Relaxed surfaces of NTi2Hg2 (R-3m)

Miller indices refer to the conventional cell with roughly a = 3.1 Å, c = 86.8 Å. A slab's termination, or an adsorbate's site, needn't be the most stable one. Unless it was free, the lattice is the bulk crystal's, which may come from another functional.

A (0001) slab (6 Hg, 3 N and 6 Ti atoms), relaxed in r2SCAN:
15
Lattice="3.1142 0 0 -1.5571 2.6969 0 0 0 40.735" pbc="T T F"
Hg 0 0 7.194
Hg 0 0 10.141
Ti 0 1.798 12.455
N 1.557 0.899 13.524
Ti 0 0 14.595
Hg 0 1.798 16.944
Ti 0 0 19.295
N 1.557 0.899 20.368
Ti 0 1.798 21.44
Hg 0 0 23.791
Ti 0 1.798 26.14
N 1.557 0.899 27.211
Ti 0 0 28.28
Hg 0 1.798 30.594
Hg 0 1.798 33.541

A (10-14) slab (24 Hg, 12 N and 24 Ti atoms), relaxed in r2SCAN with the first 30 atoms held:
60
Lattice="3.1142 0 0 0 29.1371 0 0 0 27.1415" pbc="T T F"
Ti 0 0.62 11.208
Ti 1.557 22.863 11.16
N 1.557 6.452 11.389
Hg 1.557 18.481 11.705
Hg 0 25.3 11.763
Hg 1.557 15.664 12.055
Ti 0 7.607 12.151
N 1.557 28.804 12.233
Ti 0 20.864 12.314
Hg 1.557 12.807 12.41
Hg 0 3.172 12.703
Hg 1.557 9.991 12.76
N 1.557 22.019 13.076
Ti 1.557 5.608 13.306
Ti 0 27.852 13.257
Ti 0 23.196 13.836
Ti 1.557 0.953 13.885
N 0 6.785 14.065
Hg 0 18.813 14.381
Hg 1.557 25.633 14.439
Hg 0 15.997 14.731
Ti 1.557 7.94 14.827
N 0 0 14.909
Ti 1.557 21.197 14.99
Hg 0 13.14 15.087
Hg 1.557 3.505 15.379
Hg 0 10.324 15.437
N 0 22.352 15.753
Ti 1.557 28.185 15.933
Ti 0 5.941 15.982
Hg 0 2.434 7.233
Ti 1.557 4.863 8.191
N 0 6.073 8.663
Ti 1.557 0.335 8.756
Hg 0 18.357 8.793
Hg 0 15.433 9.043
Ti 1.557 7.194 9.466
Hg 0 12.446 9.461
N 0 28.42 9.527
Ti 1.557 20.565 9.849
Hg 0 9.612 9.898
Hg 1.557 2.828 10.09
N 0 21.761 10.336
Ti 1.557 27.544 10.625
Ti 0 5.269 10.674
Ti 0 1.261 16.516
Ti 1.557 23.536 16.467
N 1.557 7.043 16.806
Hg 0 25.976 17.051
Hg 1.557 19.192 17.243
Ti 0 8.239 17.293
N 1.557 0.384 17.615
Hg 1.557 16.358 17.681
Ti 0 21.61 17.676
Hg 1.557 13.372 18.098
Hg 1.557 10.447 18.349
Ti 0 28.469 18.385
N 1.557 22.731 18.479
Ti 0 23.941 18.95
Hg 1.557 26.37 19.908

A (10-17) slab (24 Hg, 12 N and 24 Ti atoms), relaxed in r2SCAN with the first 26 atoms held:
60
Lattice="3.1142 0 0 -1.5571 29.5912 0 0 0 26.1961" pbc="T T F"
Hg 1.557 25.485 10.94
N 0 29.018 11.092
Hg 0 2.959 11.243
Hg 0 18.688 11.5
Ti 1.557 5.44 11.623
Ti 1.557 21.118 11.891
Hg 0 15.916 12.103
Ti 1.557 28.162 12.198
N 0 6.681 12.273
N 0 22.337 12.546
Ti 1.557 0.856 12.621
Hg 0 13.102 12.715
Ti 1.557 7.9 12.927
Ti 1.557 23.578 13.196
Hg 0 10.329 13.319
Hg 0 26.059 13.576
N 0 0 13.727
Hg 1.557 3.533 13.878
Hg 1.557 19.262 14.135
Ti 0 6.014 14.258
Ti 0 21.691 14.526
Hg 1.557 16.489 14.738
Ti 0 28.735 14.833
N 1.557 7.255 14.908
N 1.557 22.91 15.181
Ti 0 1.429 15.256
Ti 0 29.383 7.716
Hg 1.557 2.553 8.431
N 1.557 28.371 8.47
Hg 1.557 18.342 8.615
Hg 1.557 15.45 9.104
Ti 0 4.885 9.178
Ti 0 20.634 9.474
N 1.557 6.138 9.581
Ti 0 27.601 9.631
Hg 1.557 12.519 9.793
N 1.557 21.864 9.867
Ti 0 0.325 9.99
Ti 0 7.304 10.305
Hg 1.557 9.744 10.518
Ti 0 23.029 10.621
Ti 0 8.514 15.552
Hg 1.557 13.776 15.609
Ti 0 24.154 15.788
Hg 1.557 11.014 15.963
Hg 1.557 26.64 16.153
N 1.557 0.574 16.389
Hg 0 4.19 16.563
Ti 1.557 6.627 16.864
Hg 0 19.895 16.946
Ti 1.557 22.34 17.162
Ti 1.557 29.235 17.272
N 0 7.798 17.588
Hg 0 17.129 17.704
N 0 23.527 17.862
Ti 1.557 9.038 17.961
Ti 1.557 24.774 18.224
Hg 0 14.217 18.526
Hg 0 11.304 18.876
Hg 0 27.27 18.965

A (10-11) slab (24 Hg, 12 N and 24 Ti atoms), relaxed in r2SCAN with the first 30 atoms held:
60
Lattice="3.1142 0 0 -1.5571 28.9283 0 0 0 28.4636" pbc="T T F"
N 1.557 6.918 11.737
N 1.557 0.084 11.949
N 0 22.178 12.161
Ti 0 7.997 12.602
Hg 0 3.53 12.741
Ti 1.557 27.969 12.881
Ti 1.557 23.28 13.027
Hg 1.557 18.865 13.164
Hg 1.557 13.151 13.342
Hg 1.557 16.029 13.252
Hg 1.557 10.314 13.43
Ti 1.557 5.9 13.567
Ti 1.557 1.211 13.713
Hg 0 25.65 13.852
Ti 0 21.182 13.991
N 0 7.002 14.432
N 0 0.168 14.645
N 1.557 22.262 14.857
Ti 1.557 8.081 15.298
Hg 1.557 3.614 15.437
Ti 0 28.053 15.576
Ti 0 23.364 15.722
Hg 0 16.113 15.948
Hg 0 18.949 15.86
Hg 0 13.235 16.037
Hg 0 10.398 16.125
Ti 0 5.984 16.263
Ti 0 1.295 16.408
Hg 1.557 25.734 16.548
Ti 1.557 21.266 16.687
Hg 0 3.355 7.204
Ti 1.557 5.651 8.406
Ti 1.557 1.146 8.548
N 0 6.811 8.988
N 0 0.026 9.209
Ti 1.557 7.847 9.895
Hg 1.557 3.451 10.117
Hg 0 16.073 10.217
Hg 0 19 10.245
Ti 0 27.963 10.18
Hg 0 13.07 10.37
Hg 0 10.211 10.551
Ti 0 5.814 10.913
Ti 0 1.141 11.061
Hg 1.557 25.658 11.067
Ti 1.557 21.098 11.501
N 1.557 7.004 17.186
N 1.557 0.318 17.388
N 0 22.361 17.522
Ti 0 8.149 17.781
Ti 1.557 28.125 18.075
Ti 1.557 23.494 18.382
Hg 1.557 19.02 18.725
Hg 1.557 16.166 18.917
Hg 1.557 10.247 19.035
Hg 1.557 13.17 19.073
Ti 0 21.382 19.34
Hg 0 26.047 19.355
N 1.557 22.403 20.266
Ti 0 23.57 20.727

A (1 0 -1 10) slab (30 Hg, 15 N and 30 Ti atoms), relaxed in r2SCAN with the first 25 atoms held:
75
Lattice="3.1142 0 0 0 30.2796 0 0 0 27.5413" pbc="T T F"
Hg 1.557 10.562 11.623
N 1.557 4.127 11.741
Ti 0 5.398 12.287
Ti 1.557 26.32 12.372
Hg 1.557 7.852 12.465
Hg 0 16.822 12.501
Ti 0 28.634 12.594
Ti 1.557 19.276 12.679
N 0 20.548 13.225
Hg 0 14.112 13.343
Hg 0 1.13 13.614
Ti 1.557 3.635 13.777
Ti 1.557 21.84 13.765
N 1.557 27.878 13.771
Hg 0 24.345 13.927
Hg 0 11.363 14.198
N 0 4.928 14.316
Ti 1.557 6.199 14.862
Ti 0 27.121 14.947
Hg 0 8.653 15.041
Hg 1.557 17.623 15.076
Ti 1.557 29.435 15.169
Ti 0 20.077 15.254
N 1.557 21.348 15.801
Hg 1.557 14.913 15.919
Hg 0 15.388 7.015
Hg 0 12.523 7.629
Ti 1.557 17.711 7.771
Ti 0 27.223 7.778
N 0 18.975 8.047
Hg 0 29.984 8.299
N 1.557 26.311 8.613
Hg 0 9.706 8.713
Ti 1.557 20.199 8.672
Hg 0 22.646 8.724
Ti 1.557 2.065 8.834
N 0 3.344 9.129
Ti 1.557 4.575 9.732
Hg 0 7.01 9.692
Ti 0 25.563 9.795
Hg 1.557 15.899 9.909
Ti 1.557 27.904 10.045
Ti 0 18.43 10.131
Hg 1.557 13.188 10.525
N 1.557 19.737 10.677
Hg 1.557 0.309 11.058
Ti 0 2.84 11.23
Ti 0 21.043 11.231
N 0 27.085 11.213
Hg 1.557 23.55 11.303
Hg 1.557 1.925 16.238
Ti 0 4.432 16.311
Ti 0 22.635 16.311
N 0 28.67 16.328
Hg 1.557 25.166 16.483
N 1.557 5.739 16.865
Hg 1.557 12.288 17.016
Ti 0 7.045 17.41
Ti 1.557 27.851 17.496
Hg 1.557 9.577 17.633
Ti 0 30.192 17.746
Hg 0 18.466 17.849
Ti 1.557 20.901 17.81
N 0 22.131 18.412
Ti 1.557 23.41 18.707
Hg 0 2.83 18.817
Hg 0 15.769 18.828
Ti 1.557 5.276 18.869
N 1.557 29.444 18.929
Hg 0 25.771 19.242
N 0 6.5 19.494
Ti 1.557 7.764 19.77
Ti 0 28.532 19.763
Hg 0 12.952 19.912
Hg 0 10.087 20.526

A (01-18) slab (24 Hg, 12 N and 24 Ti atoms), relaxed in r2SCAN:
60
Lattice="3.1142 0 0 0 29.7953 0 0 0 27.091" pbc="T T F"
Hg 0 13.873 7.125
Hg 0 16.716 7.842
Ti 1.557 3.023 7.873
Hg 1.557 0.322 8.613
N 0 4.024 8.616
Ti 0 27.813 9.293
N 1.557 26.545 9.65
Hg 1.557 12.757 9.744
Ti 1.557 18.181 9.707
Ti 1.557 4.767 9.771
Ti 0 2.511 10.18
Ti 0 25.336 10.307
Hg 1.557 22.881 10.455
N 0 19.104 10.592
Hg 1.557 15.543 10.674
Hg 0 6.895 10.916
N 1.557 3.387 11.307
Hg 0 29.693 11.44
Hg 0 9.63 11.491
Ti 1.557 19.938 11.692
Ti 1.557 27.182 11.711
Ti 0 17.616 12.121
N 0 25.909 12.282
Ti 0 4.247 12.394
Hg 0 12.285 12.604
Ti 1.557 1.955 12.797
Ti 1.557 24.623 12.859
Hg 0 22.093 13.034
N 1.557 18.515 13.202
Hg 0 14.99 13.398
Hg 1.557 6.343 13.693
N 0 2.817 13.889
Hg 1.557 29.035 14.057
Ti 0 26.505 14.231
Ti 0 19.378 14.294
Hg 1.557 9.047 14.487
Ti 1.557 17.086 14.697
N 1.557 25.219 14.809
Ti 1.557 3.717 14.97
Ti 0 1.394 15.399
Ti 0 23.946 15.38
Hg 1.557 11.703 15.6
Hg 1.557 21.435 15.651
N 0 17.946 15.784
Hg 1.557 14.438 16.175
Hg 0 5.79 16.417
N 1.557 2.229 16.499
Hg 0 28.247 16.636
Ti 1.557 25.792 16.784
Ti 1.557 18.822 16.911
Hg 0 8.575 17.347
Ti 0 16.565 17.32
Ti 0 3.151 17.384
N 0 24.583 17.441
Ti 1.557 23.315 17.798
N 1.557 17.308 18.475
Hg 0 21.011 18.478
Hg 1.557 4.617 19.249
Ti 0 18.31 19.218
Hg 1.557 7.46 19.966

A (11-23) slab (42 Hg, 21 N and 42 Ti atoms), relaxed in r2SCAN:
105
Lattice="5.3939 0 0 -0.899 28.9562 0 0 0 25.429" pbc="T T F"
Hg 0.816 16.055 6.878
Hg 1.032 18.975 7.13
Ti 2.876 21.047 7.759
Hg 2.498 25.406 7.772
N 4.529 22.011 7.884
Ti 0.794 22.989 7.925
Hg 1.995 3.23 8.125
Hg 3.59 12.693 8.207
Ti 0.764 27.797 8.152
Ti 3.731 0.811 8.259
Hg 3.425 9.818 8.328
N 4.494 28.776 8.264
Hg 3.524 15.647 8.433
Ti 3.705 5.613 8.54
N -0.035 6.605 8.607
Ti 1.635 7.561 8.576
Hg 3.695 18.504 8.822
Ti 0.015 20.777 9.248
N 1.801 21.878 9.263
Ti 3.58 22.994 9.402
Hg -0.125 25.305 9.364
Ti 3.57 27.589 9.628
N 1.797 28.705 9.634
Ti 0.921 0.855 9.749
Hg 4.621 3.157 9.725
Hg 0.899 12.756 9.937
Ti 0.91 5.458 10.007
N 2.687 6.574 9.992
Hg 0.78 9.952 9.967
Ti 4.46 7.678 10.086
Hg 0.855 15.597 10.201
Hg 0.97 18.378 10.532
Ti 2.693 20.708 10.714
N 4.493 21.767 10.834
Ti 0.907 22.835 10.877
Hg 2.618 25.197 11.01
Ti 0.904 27.553 11.116
Ti 3.591 0.733 11.231
N 4.494 28.619 11.195
Hg 1.877 3.088 11.368
Ti 3.588 5.45 11.488
N -0.002 6.523 11.563
Ti 1.797 7.579 11.566
Hg 3.517 9.907 11.698
Hg 3.591 12.7 11.744
Hg 3.575 15.534 11.927
Hg 3.643 18.327 12.145
Ti 0.006 20.591 12.291
N 1.812 21.661 12.348
Ti 3.607 22.76 12.409
Hg -0.04 25.106 12.533
Ti 3.607 27.449 12.656
N 1.798 28.538 12.714
Ti 0.888 0.67 12.773
Hg 4.535 3.013 12.896
Ti 0.888 5.359 13.02
N 2.683 6.458 13.081
Ti 4.489 7.528 13.138
Hg 0.851 9.792 13.284
Hg 0.92 12.585 13.502
Hg 0.904 15.419 13.685
Hg 0.978 18.212 13.731
Ti 2.698 20.54 13.863
N 4.497 21.596 13.866
Ti 0.907 22.669 13.941
Hg 2.618 25.03 14.061
Ti 0.904 27.386 14.198
N 4.495 28.456 14.234
Ti 3.591 0.566 14.313
Hg 1.877 2.922 14.419
Ti 3.588 5.284 14.552
N 0.002 6.352 14.595
Ti 1.802 7.411 14.715
Hg 3.525 9.741 14.897
Hg 3.64 12.522 15.228
Ti 0.035 20.441 15.343
N 1.808 21.545 15.437
Ti 3.585 22.661 15.422
Hg 3.595 15.363 15.492
Hg 3.714 18.167 15.462
Hg -0.126 24.962 15.704
Ti 3.573 27.263 15.68
Ti 0.925 0.53 15.801
N 1.799 28.37 15.795
Ti 0.915 5.125 16.027
Hg 4.619 2.814 16.065
N 2.694 6.241 16.166
Ti 4.48 7.342 16.181
Hg 0.8 9.615 16.607
N 4.53 21.514 16.822
Ti 2.86 20.558 16.853
Ti 0.79 22.505 16.889
Hg 0.971 12.472 16.996
Hg 1.069 18.301 17.101
Hg 0.905 15.426 17.222
Ti 0.764 27.308 17.169
N 4.496 28.299 17.165
Ti 3.731 0.321 17.277
Hg 2.5 24.889 17.304
Ti 3.701 5.13 17.504
N -0.034 6.108 17.545
Hg 1.996 2.713 17.657
Ti 1.618 7.072 17.67
Hg 3.463 9.144 18.299
Hg 3.679 12.064 18.551

A (11-20) slab (42 Hg, 21 N and 42 Ti atoms), relaxed in r2SCAN:
105
Lattice="5.3939 0 0 1.798 28.9143 0 0 0 24.0425" pbc="T T F"
Hg 3.632 12.9 6.843
Hg 3.56 16.014 6.843
Hg 3.426 9.976 7.064
Hg 3.766 18.938 7.064
Hg 1.998 3.399 7.252
Hg 5.194 25.516 7.252
Ti 3.731 0.988 7.509
Ti 3.699 5.806 7.531
N 5.359 6.794 7.544
Ti 1.628 7.75 7.459
Ti 5.564 21.164 7.459
N 1.833 22.121 7.544
Ti 3.493 23.109 7.531
Ti 3.461 27.927 7.509
N 0 0 7.566
Hg 0.944 13.021 8.5
Hg 6.248 15.893 8.5
Hg 0.782 10.219 8.701
Hg 6.41 18.696 8.701
Hg 4.622 3.413 8.844
Hg 2.569 25.502 8.844
N 2.697 0 8.937
N 2.685 6.844 8.93
N 4.506 22.07 8.93
Ti 0.922 1.113 8.992
Ti 0.911 5.727 9.005
Ti 4.463 7.943 8.966
Ti 2.728 20.971 8.966
Ti 6.281 23.187 9.005
Ti 6.27 27.801 8.992
Hg 3.615 13.04 10.288
Hg 3.576 15.874 10.288
Ti 1.794 7.932 10.448
Hg 3.519 10.254 10.427
Hg 3.672 18.66 10.427
Ti 5.398 20.982 10.448
N 0 0 10.501
Ti 3.591 1.07 10.478
Hg 1.876 3.432 10.493
Ti 3.583 5.799 10.485
N 5.388 6.871 10.5
N 1.803 22.043 10.5
Ti 3.609 23.115 10.485
Hg 5.316 25.482 10.493
Ti 3.601 27.844 10.478
N 2.697 0 12.021
Ti 0.888 1.091 12.021
Hg 4.532 3.439 12.021
Ti 0.884 5.79 12.021
N 2.679 6.89 12.021
Ti 4.489 7.955 12.021
Hg 0.851 10.232 12.021
Hg 0.913 13.035 12.021
Hg 6.279 15.879 12.021
Hg 6.341 18.682 12.021
Ti 2.702 20.96 12.021
N 4.512 22.025 12.021
Ti 6.308 23.125 12.021
Hg 2.66 25.476 12.021
Ti 6.304 27.823 12.021
N 0 0 13.542
Hg 1.876 3.432 13.55
N 5.388 6.871 13.542
N 1.803 22.043 13.542
Hg 5.316 25.482 13.55
Ti 3.591 1.07 13.565
Ti 3.583 5.799 13.558
Ti 1.794 7.932 13.594
Hg 3.519 10.254 13.616
Hg 3.672 18.66 13.616
Ti 5.398 20.982 13.594
Ti 3.609 23.115 13.558
Ti 3.601 27.844 13.565
Hg 3.615 13.04 13.755
Hg 3.576 15.874 13.755
Ti 0.911 5.727 15.038
Ti 6.281 23.187 15.038
N 2.697 0 15.105
Ti 0.922 1.113 15.051
N 2.685 6.844 15.113
Ti 4.463 7.943 15.076
Ti 2.728 20.971 15.076
N 4.506 22.07 15.113
Ti 6.27 27.801 15.051
Hg 4.622 3.413 15.198
Hg 2.569 25.502 15.198
Hg 0.782 10.219 15.342
Hg 6.41 18.696 15.342
Hg 0.944 13.021 15.542
Hg 6.248 15.893 15.542
N 0 0 16.477
Ti 3.731 0.988 16.534
Ti 3.699 5.806 16.511
N 5.359 6.794 16.498
N 1.833 22.121 16.498
Ti 3.493 23.109 16.511
Ti 3.461 27.927 16.534
Ti 1.628 7.75 16.583
Ti 5.564 21.164 16.583
Hg 1.998 3.399 16.79
Hg 5.194 25.516 16.79
Hg 3.426 9.976 16.979
Hg 3.766 18.938 16.979
Hg 3.632 12.9 17.2
Hg 3.56 16.014 17.2

A (11-26) slab (42 Hg, 21 N and 42 Ti atoms), relaxed in r2SCAN with the first 41 atoms held:
105
Lattice="5.3939 0 0 1.798 29.0816 0 0 0 26.7767" pbc="T T F"
Ti 3.596 22.351 11.223
Hg 0.899 9.287 11.382
Hg 5.394 24.681 11.474
Hg 0.899 12.109 11.686
Ti 3.596 27.016 11.725
N 1.798 28.081 11.84
Ti 3.596 0.065 11.955
Hg 6.293 14.972 11.994
Hg 1.798 2.4 12.206
Hg 6.293 17.793 12.298
Ti 3.596 4.73 12.457
Ti 2.697 20.07 12.544
N 5.394 5.798 12.572
Ti 1.798 6.844 12.685
N 4.495 21.116 12.656
Ti 6.293 22.184 12.771
Hg 3.596 9.121 12.93
Hg 2.697 24.514 13.022
Hg 3.596 11.942 13.234
Ti 6.293 26.849 13.274
N 4.495 27.914 13.388
Hg 3.596 14.805 13.543
Ti 2.697 28.98 13.503
Hg 4.495 2.233 13.755
Hg 3.596 17.627 13.846
Ti 0.899 4.563 14.005
N 2.697 5.631 14.121
Ti 5.394 19.904 14.092
Ti 4.495 6.677 14.233
N 1.798 20.95 14.204
Ti 3.596 22.018 14.319
Hg 0.899 8.954 14.478
Hg 5.394 24.348 14.57
Hg 0.899 11.775 14.782
Ti 3.596 26.682 14.822
N 1.798 27.748 14.936
Hg 6.293 14.638 15.091
Ti 5.394 28.813 15.051
Hg 1.798 2.066 15.303
Hg 6.293 17.46 15.395
Ti 3.596 4.396 15.554
Hg 3.443 15.766 7.007
Hg 3.754 18.645 7.334
Ti 5.565 20.697 8.043
N 1.828 21.655 8.201
Ti 3.483 22.635 8.281
Hg 5.202 25.057 8.256
Hg 6.187 15.178 8.627
Ti 3.463 27.425 8.769
N 1.798 28.395 8.933
Ti 3.73 0.301 8.982
Hg 1.994 2.725 8.975
Hg 6.392 18.117 9.012
Ti 3.712 5.086 9.515
Ti 2.71 20.366 9.51
N 5.371 6.07 9.644
Hg 3.46 9.306 9.605
N 4.493 21.474 9.573
Ti 1.649 7.031 9.686
Hg 3.615 12.168 9.753
Ti 6.279 22.571 9.764
Hg 2.596 24.878 9.837
Hg 3.551 15.076 10.224
Ti 6.268 27.138 10.233
N 4.495 28.249 10.304
Ti 0.923 0.265 10.473
Hg 4.6 2.561 10.566
Hg 3.646 17.909 10.688
Ti 0.92 4.835 10.968
N 2.693 5.949 11.036
Ti 5.377 20.23 10.97
N 1.786 21.289 11.138
Ti 4.469 7.036 11.184
N 5.406 5.459 15.638
Ti 2.723 19.711 15.593
N 4.499 20.798 15.741
Ti 1.815 6.517 15.806
Ti 6.272 21.912 15.809
Hg 3.546 8.838 16.088
Hg 2.591 24.186 16.211
Ti 6.269 26.483 16.304
N 4.495 27.58 16.472
Ti 2.722 28.69 16.544
Hg 3.641 11.671 16.553
Hg 4.596 1.87 16.94
Ti 0.913 4.176 17.013
Hg 3.577 14.579 17.024
Ti 5.543 19.716 17.091
N 1.821 20.677 17.133
N 2.698 5.273 17.204
Hg 3.732 17.441 17.172
Ti 4.482 6.382 17.266
Ti 3.48 21.662 17.262
Hg 0.8 8.63 17.764
Hg 5.198 24.022 17.802
Ti 3.462 26.446 17.794
N 1.797 27.433 17.843
Ti 5.527 28.403 18.008
Hg 1.004 11.57 18.15
Hg 1.99 1.69 18.52
Ti 3.709 4.112 18.496
N 5.364 5.092 18.576
Ti 1.627 6.051 18.734
Hg 3.437 8.103 19.443
Hg 3.749 10.981 19.77
